Relaxed structures from a DFT study of the aqueous cleavage of the Si-Si bond of SiHF2-SiH3 (a cluster model of silicon) by HF; 3 further explicit waters

They can include metastable forms and fragments. Learned potentials proposed many of the starting structures.

The reactants' complex (3 F, 11 H, 3 O and 2 Si atoms, singlet), relaxed in B3LYP-D4 in a continuum of water:
19
pbc="F F F"
F -2.935 -0.985 -0.625
Si -1.87 -0.327 0.422
F -2.84 -0.084 1.711
Si -1.124 1.73 -0.404
F -0.124 0.788 2.297
O -0.206 -0.972 -1.845
O 2.067 -0.125 1.85
O 2.295 -0.807 -0.712
H -0.945 -1.405 0.799
H -1.685 1.941 -1.765
H 0.354 1.755 -0.487
H -1.595 2.833 0.473
H 1.415 -0.845 -1.159
H -0.452 -1.896 -2.014
H 2.801 -0.141 -1.203
H 0.798 0.393 2.115
H 2.217 -0.936 2.361
H -0.319 -0.53 -2.701
H 2.15 -0.389 0.886

The products' complex (3 F, 11 H, 3 O and 2 Si atoms, singlet), relaxed in B3LYP-D4 in a continuum of water:
19
pbc="F F F"
F 0.749 -0.213 2.07
Si -0.828 -0.638 1.899
F -0.347 -1.928 0.849
Si 1.831 1.932 -0.176
F -1.304 0.653 2.913
O -1.657 0.057 0.595
O -1.136 -0.119 -1.868
O 0.611 -1.895 -1.658
H -1.422 -1.622 2.82
H 2.665 2.055 1.044
H 1.92 0.554 -0.713
H 2.335 2.882 -1.201
H -1.91 -0.449 -2.357
H 0.423 2.267 0.139
H -1.397 -0.036 -0.861
H 0.439 -2.026 -0.697
H -0.384 -0.86 -1.893
H 1.502 -1.512 -1.711
H -2.091 0.898 0.807

An intermediate (3 F, 11 H, 3 O and 2 Si atoms, singlet), relaxed in B3LYP-D4 in a continuum of water:
19
pbc="F F F"
F -1.442 0.1 1.894
Si -0.581 1.5 1.621
F -1.998 2.442 1.842
Si -0.279 2.138 -0.623
F 0.904 0.46 1.426
O 1.6 -1.238 -2.369
O 1.026 -1.702 0.09
O -1.465 -2.212 0.319
H 0.063 2.073 2.823
H -1.277 3.128 -1.111
H 1.076 2.724 -0.822
H -0.366 0.939 -1.505
H 1.054 -0.835 0.606
H 2.551 -1.107 -2.516
H 1.184 -0.407 -2.655
H 0.041 -1.999 0.134
H 1.266 -1.502 -0.888
H -1.679 -3.025 0.804
H -1.677 -1.478 0.93
